Relaxed structures: amorphous As12Ge5Te83

A learned potential made each cell by melting and quenching, and DFT then relaxed it at 0 K.

A cell of the glass, with its volume free (As12Ge5Te83), relaxed in r2SCAN+rVV10:
100
Lattice="15.2137 0 0 0 15.2137 0 0 0 15.2137" pbc="T T T"
Te 12.548 12.629 0.005
Te 11.835 8.413 0.201
As 7.308 12.825 0.169
Te 8.84 2.092 0.442
Te 14.674 10.748 0.382
As 2.688 12.368 0.476
Te 10.226 6.2 0.56
Te 1.85 8.415 0.775
Te 2.924 2.464 1.146
Te 4.174 10.183 1.071
Te 15.186 5.762 1.155
Te 14.188 2.104 1.278
As 9.247 13.883 1.303
Te 4.237 14.245 1.583
Te 9.992 11.37 1.691
Te 0.111 14.847 2.179
Te 11.556 1.74 2.371
Te 6.859 4.841 2.36
Te 6.8 7.573 2.389
As 0.592 11.834 2.603
Ge 4.374 3.977 2.745
Te 13.402 8.127 3.195
As 12.994 14.074 3.211
Te 8.515 1.779 3.274
Te 7.753 10.814 3.343
Te 1.862 9.54 3.365
Te 7.918 14.255 3.532
Ge 0.772 5.293 3.699
Te 10.862 4.911 3.875
Te 3.265 6.04 3.933
Te 10.738 7.695 4.109
Te 4.694 1.978 4.404
Te 0.462 2.822 4.504
Te 13.991 12.001 4.552
Te 3.361 13.39 4.699
Te 12.463 0.774 4.981
Te 14.697 6.872 5.325
Te 5.474 8.482 5.599
Te 9.172 10.667 5.7
Te 10.166 13.364 5.7
Ge 2.677 2.736 5.872
Te 8.022 7.52 6.075
Te 1.081 14.448 6.099
Te 2.94 11.056 6.297
Te 7.286 1.426 6.542
Te 10.28 4.297 6.519
Te 7.526 4.382 6.489
Te 3.313 4.935 7.096
As 5.476 10.631 7.082
As 2.869 0.754 7.279
Te 13.652 2.733 7.733
Te 14.532 9.774 7.665
Te 11.707 12.192 7.792
Te 13.575 15.124 7.828
Te 9.406 0.774 8.178
Te 10.989 8.682 8.478
Te 1.899 9.087 8.571
Te 5.163 14.069 8.592
Te 13.779 5.832 9.108
As 1.668 1.416 9.313
Te 5.905 6.789 9.296
Te 9.334 12.099 9.398
Te 5.006 9.518 9.465
Te 2.168 11.744 9.454
As 11.279 6.312 9.633
Te 2.813 3.782 9.666
Te 6.336 3.384 9.849
As 9.026 9.52 9.991
Te 9.031 2.875 10.1
Te 13.662 10.098 10.32
Te 13.172 3.088 10.444
Te 6.278 12.567 10.642
Te 3.285 14.955 10.614
Te 12.267 0.325 10.844
Te 0.708 6.774 11.346
As 14.348 13.687 11.52
Te 0.777 11.193 11.821
Te 7.692 14.732 11.884
Te 6.667 7.01 11.953
Ge 11.612 7.217 11.958
As 4.197 6.209 12.315
Te 5.399 2.47 12.354
Te 12.465 12.046 12.398
Te 2.705 8.418 12.545
Te 10.076 9.298 12.479
Te 1.102 3.672 12.739
Te 10.329 5.167 13.158
Te 3.345 12.49 13.207
Te 1.856 0.963 13.293
Te 8.915 12.698 13.291
Te 11.026 1.042 13.427
Te 13.824 7.444 13.398
Te 5.469 10.104 13.814
Te 14.815 14.652 13.913
Te 12.515 3.216 14.113
Te 6.533 3.715 14.584
Te 5.869 14.862 14.605
Te 4.264 5.916 14.921
Te 7.477 8.309 14.994
Ge 1.991 4.507 15.07

A cell of the glass, with its volume free (As12Ge5Te83), relaxed in r2SCAN+rVV10:
100
Lattice="15.145 0 0 0 15.145 0 0 0 15.145" pbc="T T T"
Te 6.24 11.218 0.07
Te 2.552 0.919 0.325
Te 14.87 13.897 0.429
As 10.685 4.984 0.451
Te 2.771 5.604 0.613
Te 12.617 6.747 0.855
Te 12.365 1.419 0.993
Te 12.731 12.051 1.025
Te 10.171 10.337 1.403
Te 4.644 14.447 1.412
Te 0.125 9.109 1.518
Te 5.326 9.055 1.465
Te 8.724 1.998 1.56
As 10.31 15.005 1.809
Te 6.02 4.35 1.916
Te 9.061 6.361 2.067
As 2.129 7.587 2.322
As 11.049 8.013 2.587
Te 3.288 12.355 2.614
As 0.28 0.287 2.697
Te 14.68 4.277 2.928
Te 3.394 3.042 3.277
Te 7.721 13.429 3.336
As 8.991 11.131 3.647
Ge 13.048 12.498 3.608
Te 6.918 8.411 3.753
Te 5.289 6.196 3.972
Ge 1.569 13.741 4.017
Te 7.821 2.592 4.145
Te 13.239 15.057 4.144
Te 0.668 6.513 4.245
Te 0.894 2.461 4.646
Te 0.194 11.555 4.611
Te 4.726 0.95 4.945
Te 12.073 4.791 4.925
Te 5.724 12.274 4.945
Te 13.057 8.257 5.113
Te 2.909 9.117 5.153
Te 10.996 11.908 5.19
Te 9.697 0.827 5.345
Te 10.432 8.762 6.036
Te 2.442 14.982 6.22
Te 9.932 5.952 6.456
Te 11.569 2.523 6.622
Te 2.632 5 6.777
Ge 3.981 7.258 6.781
Te 7.638 11.698 6.95
Te 3.108 11.129 7.1
Te 6.664 4.074 7.512
Te 14.488 7.985 7.505
Te 13.713 11.586 7.501
Te 6.611 6.941 7.631
Te 6.01 0.889 7.657
Te 14.39 14.304 7.833
Te 13.961 5.225 7.945
Te 5.554 10.048 8.226
Te 9.104 14.164 8.236
Ge 4.27 4.185 8.596
As 10.965 5.72 8.94
Te 3.667 1.638 9.037
Te 3.122 8.242 9.145
As 11.554 8.162 9.165
Te 11.291 0.625 9.337
Te 0.445 2.239 9.426
Te 11.762 11.544 9.538
Te 8.445 6.297 9.94
Te 2.639 13.376 9.951
Te 9.191 8.97 10.064
As 0.002 13.547 10.233
Te 0.186 5.307 10.449
Te 9.802 2.663 10.464
Te 4.063 6.012 10.571
Te 8.591 12.62 10.572
Te 5.834 12.471 10.708
Te 0.032 8.083 10.949
Te 7.6 1.159 11.446
Ge 12.641 7.73 11.403
Te 14.829 0.663 11.556
Te 2.955 10.664 11.804
Te 13.431 11.354 11.811
Te 6.17 8.442 12.022
Te 12.39 5.248 12.18
As 6.188 4.433 12.291
Te 2.721 14.889 12.665
Te 5.488 14.185 12.955
Te 11.221 14.454 12.992
Te 11.922 9.475 13.212
Te 9.869 5.967 13.266
As 7.863 2.934 13.35
Te 4.075 3.17 13.351
Te 7.978 10.038 13.408
Te 11.266 1.973 13.613
Te 1.286 12.099 13.682
Te 3.089 8.602 13.794
Te 6.373 6.417 13.991
Te 0.561 5.333 14.113
As 0.639 9.449 14.141
Te 15.079 2.71 14.63
Te 9.253 13.846 14.819
Te 6.021 1.943 15.019

A cell of the glass, with its volume free (As12Ge5Te83), relaxed in r2SCAN+rVV10:
100
Lattice="15.29 0 0 0 15.29 0 0 0 15.29" pbc="T T T"
As 2.302 0.498 0.092
Te 1.784 12.961 0.351
Te 4.906 0.354 0.486
Te 7.773 13.471 0.51
Te 10.065 8.536 0.594
Te 8.693 0.753 0.809
As 4.188 4.008 0.869
Te 14.056 6.479 0.935
Te 13.934 9.427 1.083
Te 14.252 1.65 1.495
Te 4.634 10.303 1.596
Te 11.235 15.225 1.608
Te 13.213 12.341 1.834
Te 2.865 6.154 1.948
Te 1.623 1.943 2.147
Te 10.791 4.413 2.145
As 0.427 5.303 2.649
Te 6.575 7.411 2.557
Te 6.145 3.841 2.705
Ge 11.405 7.059 2.672
Te 0.896 13.031 2.937
Te 5.171 1.151 3.142
As 11.426 11.202 3.395
Te 2.742 8.988 4.083
Te 8.034 11.014 4.132
Te 7.331 13.749 4.107
Te 9.023 7.6 4.191
Te 3.476 13.322 4.215
Te 13.38 9.671 4.318
As 0.018 6.882 4.518
Te 9.432 4.328 4.698
Te 3.902 4.994 4.674
Te 12.807 1.499 4.864
Te 10.052 1.558 5.096
Te 12.986 5.705 5.077
Te 5.18 8.077 5.261
Te 11.394 12.951 5.368
As 5.903 10.621 5.604
Te 2.038 1.601 5.993
Te 11.816 8.188 6.126
Te 1.502 5.553 6.249
Te 1.688 10.385 6.169
Te 14.914 13.385 6.243
Ge 2.071 14.251 6.21
Te 6.062 1.547 6.635
Te 6.157 13.781 6.713
Ge 13.765 0.354 7.053
Te 5.237 4.302 7.183
Te 10.65 11.026 7.197
Te 8.396 4.29 7.753
Ge 3.827 1.185 7.924
Te 7.094 10.24 7.932
Te 1.193 8.196 8.086
As 7.785 6.845 8.267
Te 0.118 1.914 8.402
Te 11.706 14.908 8.437
Te 11.118 4.551 8.54
Te 3.327 13.978 8.541
Te 13.236 10.62 8.582
Te 10.265 7.354 9.126
Te 4.628 10.371 9.097
Te 7.897 13.659 9.062
Te 4.175 7.648 9.412
Ge 12.752 12.882 9.775
Te 7.938 1.015 9.888
Te 3.663 2.707 10.011
Te 0.634 10.277 9.993
Te 0.74 5.82 10.05
Te 6.595 6.887 10.612
Te 14.239 2.54 10.928
Te 9.675 9.845 10.854
Te 14.986 13.622 10.883
Te 13.086 7.329 10.983
Te 11.061 3.654 11.321
Te 10.661 12.628 11.389
As 2.358 0.881 11.477
As 0.189 7.99 11.836
Te 8.367 3.993 12.027
Te 2.755 5.297 12.002
As 11.905 9.364 12.252
Te 4.572 14.829 12.28
Te 11.491 0.075 12.388
As 14.156 0.304 12.397
As 5.165 10.665 12.48
Te 3.21 12.4 12.531
Te 8.035 0.95 12.73
Te 7.56 13.321 12.983
Te 3.426 8.728 13.051
Te 2.153 2.546 13.54
Te 11.323 7.29 13.722
Te 14.763 10.118 13.747
Te 0.96 6.238 14.001
Te 11.338 2.791 14.232
Te 5.321 5.193 14.171
Te 14.108 3.07 14.318
Te 11.895 13.622 14.696
Te 6.461 10.481 14.833
Te 9.105 4.564 15.047
Te 7.549 7.187 15.164
Te 2.154 9.89 15.271

A cell of the glass, with its volume free (As12Ge5Te83), relaxed in r2SCAN+rVV10:
100
Lattice="15.2116 0 0 0 15.2116 0 0 0 15.2116" pbc="T T T"
As 3.871 3.402 0.472
Te 11.065 2.469 0.738
Te 0.857 0.395 1.173
Te 11.752 6.314 1.225
Te 10.978 13.088 1.275
Te 3.591 15.141 1.261
Te 0.149 4.718 1.39
Te 7.97 8.441 1.604
Te 6.001 11.56 1.597
Te 0.203 12.477 1.768
Te 7.188 0.377 2.201
Te 8.989 3.615 2.303
Te 3.338 12.367 2.28
Te 12.963 1.439 2.425
As 2.055 6.09 2.512
Te 0.221 9.8 2.612
As 3.039 3.814 2.746
Te 12.1 8.739 2.661
As 12.567 13.984 3.217
Te 5.612 4.102 3.372
As 6.674 13.304 3.439
Te 9.111 12.224 3.602
Te 9.639 7.956 3.736
Te 0.806 0.792 4.053
As 5.737 1.578 4.116
Te 12.949 4.687 4.267
Te 3.345 9.996 4.587
Te 4.51 7.462 4.741
Te 12.278 11.125 4.721
Te 0.964 6.363 4.925
Te 10.482 14.369 4.919
Te 10.731 3.077 4.965
Te 1.599 13.585 5.04
Te 14.811 10.128 5.3
As 0.875 3.788 5.451
As 6.839 8.436 5.475
Te 5.836 10.859 5.841
Te 7.631 1.965 5.896
Te 12.005 6.689 5.945
Te 4.26 14.011 6.052
Te 12.783 0.788 6.32
Te 3.285 3.112 6.421
Te 7.632 4.87 6.64
Ge 10.356 4.731 7.132
Ge 11.285 12.502 7.185
Te 8.562 11.352 7.402
Te 13.97 13.662 7.442
Te 7.262 14.093 7.467
Te 14.581 3.777 7.683
Te 3.52 5.889 7.839
Te 9.754 8.624 7.9
Te 7.064 7.506 7.986
As 10.77 1.305 8.081
Te 12.467 10.068 8.06
Te 13.839 6.3 8.322
Te 3.378 13.108 8.691
Te 3.629 8.646 8.818
Te 2.571 2.196 9.052
Te 5.865 2.293 9.227
Te 0.946 9.418 9.254
Ge 5.87 13.14 9.446
Te 10.364 14.259 9.449
Te 8.481 3.377 9.5
Te 12.24 2.389 10.049
As 2.752 4.656 10.082
Te 14.837 14.251 10.152
Te 6.802 10.803 10.268
Te 10.4 7.026 10.529
Te 13.067 9.164 10.604
Ge 12.457 15.103 10.872
Te 7.834 6.083 11.201
Te 4.994 3.916 11.375
Te 14.886 6.029 11.437
Te 6.241 14.85 11.412
Te 2.952 11.693 11.46
Ge 1.097 8.215 11.552
Te 3.662 7.659 11.722
Te 9.848 11.469 11.679
Te 9.418 2.12 11.91
Te 2.848 1.843 12.233
As 5.254 10.769 12.422
Te 12.591 11.349 12.454
Te 11.098 5.404 12.864
Te 0.695 0.071 13.064
Te 7.234 8.088 13.097
Te 13.816 2.194 13.245
As 11.919 0.374 13.263
Te 7.223 2.032 13.621
Te 6.022 13.135 13.62
Te 0.397 9.671 13.716
Te 2.897 13.243 13.785
Te 13.284 6.761 13.883
Te 8.581 11.632 14.145
Te 1.641 3.809 14.253
Te 2.659 6.944 14.426
Te 13.094 13.613 14.514
Te 9.702 7.653 14.718
Te 8.004 4.344 14.973
Te 5.195 5.637 15.001
Te 2.877 9.767 15.015

A cell of the glass, with its volume free (As12Ge5Te83), relaxed in r2SCAN+rVV10:
100
Lattice="15.1734 0 0 0 15.1734 0 0 0 15.1734" pbc="T T T"
Te 10.203 9.662 0.008
Te 4.628 13.531 0.065
Te 1.762 3.625 0.365
Te 5.779 2.04 0.474
Te 10.853 0.237 0.68
Te 4.803 10.112 0.836
Te 1.586 12.735 0.816
Te 14.218 9.32 0.908
Te 8.441 4.23 1.252
Ge 4.352 4.273 1.309
Te 8.632 13.778 1.371
Te 2.432 7.387 1.544
As 10.557 5.732 1.622
Te 12.575 13.426 1.898
As 0.524 14.901 1.915
Te 2.77 1.109 2.073
Te 0.397 5.394 2.145
Te 13.551 2.865 2.265
Te 6.959 8.863 2.272
Te 14.761 11.187 2.942
Te 9.784 7.76 3.291
Te 6.113 12.623 3.297
Te 10.988 1.661 3.44
Te 5.868 6.133 3.695
Te 10.675 12.428 3.71
Te 2.627 9.003 3.752
Te 8.122 1.103 3.927
Te 4.679 3.581 4.203
Te 12.811 9.568 4.282
As 6.521 10.244 4.549
Te 13.858 6.715 4.583
Te 2.889 12.882 4.7
Te 14.07 3.818 4.954
As 10.256 5.944 5.202
Ge 4.012 7.295 5.171
Te 1.865 1.617 5.325
Te 14.518 0.387 5.466
Te 7.116 14.101 5.469
Te 8.797 10.353 5.706
As 3.963 15.155 5.654
Te 8.239 3.25 5.901
Te 2.519 5.283 5.984
As 12.051 12.988 5.966
Te 11.68 2.923 6.081
Te 0.565 12.629 6.213
As 12.013 10.553 6.588
Te 8.097 6.237 6.746
Te 5.653 2.867 6.769
Te 11.874 7.067 6.948
Te 1.231 9.969 7.059
Te 4.841 8.584 7.286
Te 0.88 6.749 7.703
Te 5.316 12.293 7.699
Te 10.093 13.236 7.685
As 13.486 0.502 7.885
Te 3.86 14.888 8.274
Te 2.235 2.295 8.436
Te 13.963 9.977 8.351
As 4.755 6.248 8.546
Te 10.464 0.667 8.742
Te 13.999 2.984 8.906
Te 9.711 7.053 8.881
Te 15.101 14.097 9.256
Te 7.744 0.863 9.398
Te 8.086 9.923 9.45
Te 2.656 11.684 9.707
Te 7.028 12.451 9.895
Te 7.437 3.64 10.001
Te 2.527 6.421 9.973
Te 11.464 3.697 10.212
Te 6.51 6.751 10.408
Te 12.136 12.216 10.921
Te 11.378 9.179 10.959
Te 2.108 2.001 11.273
Te 0.565 10.609 11.254
Te 13.414 14.744 11.428
Te 4.6 0.156 11.624
Te 15.083 3.922 11.626
Te 4.264 8.542 11.918
Te 3.908 12.691 12.054
Ge 9.043 10.023 12.182
Te 9.716 12.71 12.273
Te 11.144 2.314 12.543
Te 3.955 4.029 12.609
Te 6.887 2.769 12.679
Te 9.165 6.35 12.757
As 13.31 9.173 12.763
Te 1.544 5.535 13.338
Te 2.028 9.469 13.373
Te 0.054 13.38 13.518
Te 6.199 9.889 13.595
Te 13.105 6.726 13.802
Ge 7.462 4.944 14.107
Te 7.227 13.975 14.117
Te 5.088 6.068 14.531
As 12.548 10.703 14.563
As 3.708 0.776 14.67
Ge 10.677 7.114 14.734
Te 12.214 3.669 14.761
Te 14.592 0.606 14.852

A cell of the glass, with its volume free (As12Ge5Te83), relaxed in r2SCAN+rVV10:
100
Lattice="15.1786 0 0 0 15.1786 0 0 0 15.1786" pbc="T T T"
Te 4.226 6.19 0.141
Te 6.133 10.374 0.458
Te 11.325 9.223 0.622
Te 3.004 1.207 0.816
Te 12.335 13.72 0.836
Te 8.671 14.634 0.786
Te 9.852 11.876 0.916
Te 6.493 7.547 0.982
Te 5.996 2.526 1.214
Te 14.978 14.793 1.536
Te 8.267 3.935 2.043
Te 15.045 3.39 2.291
Te 13.462 10.964 2.35
Te 4.279 14.46 2.44
Te 11.222 5.417 2.733
Te 14.784 7.284 2.744
As 5.484 11.481 2.797
Te 10.228 8.022 2.911
Te 11.888 1.926 3.119
Te 2.483 4.823 3.149
As 2.347 2.216 3.203
Te 2.916 11.215 3.28
Ge 9.34 2.211 3.693
As 11.295 12.189 3.707
Te 8.391 14.924 3.743
Te 5.143 1.862 3.816
Te 14.791 13.115 3.751
Te 3.465 8.507 3.886
As 6.084 9.304 3.972
Te 5.263 4.907 4.183
Te 8.918 11.151 4.346
As 13.004 6.374 4.43
Te 14.916 9.486 4.374
Te 14.539 4.366 5.303
Te 12.369 0.652 5.474
Te 1.151 0.297 5.711
Te 9.2 3.645 5.933
Te 5.042 13.109 5.975
Te 12.289 11.616 6.198
Te 9.966 7.599 6.309
Te 6.174 10.418 6.369
Te 7.22 7.519 6.536
Ge 10.096 10.27 6.53
Te 9.185 14.631 6.636
Te 4.87 4.922 6.936
Te 3.457 8.823 6.874
Te 3.513 1.055 6.975
Te 12.635 3.202 7.091
Te 1.449 11.58 7.086
As 2.648 3.569 7.159
Te 0.936 7.517 7.25
Ge 8.784 1.823 7.751
Te 15.146 13.919 7.807
Te 6.968 13.468 7.993
Te 12.879 6.06 8.454
Ge 0.276 9.712 8.527
Te 14.8 2.146 8.624
Te 6.342 2.277 8.574
Te 12.861 9.864 8.901
Te 9.327 10.355 9.037
Te 10.243 6.481 9.462
Te 10.558 1.846 9.702
Te 2.904 4.556 9.65
Te 9.8 12.969 9.695
Te 3.597 8.995 9.982
Te 7.105 7.178 10.284
Te 13.416 12.544 10.255
Te 6.068 0.25 10.476
Te 1.96 13.754 10.672
As 1.082 9.319 10.84
Te 14.446 5.782 10.863
As 9.072 3.623 10.98
Te 5.457 10.902 11.027
Te 13.892 2.972 11.13
Te 2.51 2.459 11.381
Ge 0.519 11.697 11.367
As 6.213 4.961 11.548
As 10.855 5.177 11.715
Te 12.882 8.679 11.792
Te 14.001 14.927 12.047
As 6.553 8.842 12.286
Te 8.026 12.661 12.33
Te 5.042 2.037 12.458
Te 4.155 6.345 12.572
Te 8.822 10.048 12.893
Te 3.638 13.851 12.983
Te 12.2 11.003 13.063
Te 8.643 2.485 13.314
Te 9.458 6.43 13.569
Te 11.746 15.119 13.62
Te 0.714 5.911 13.669
As 7.426 4.769 13.796
Te 14.865 11.828 13.935
Te 0.342 8.898 14.167
Te 12.636 3.324 14.3
Te 3.144 9.464 14.72
Te 6.425 13.601 14.696
Te 0.039 2.345 14.839
Te 13.378 5.992 14.852
Te 2.643 12.223 15.011
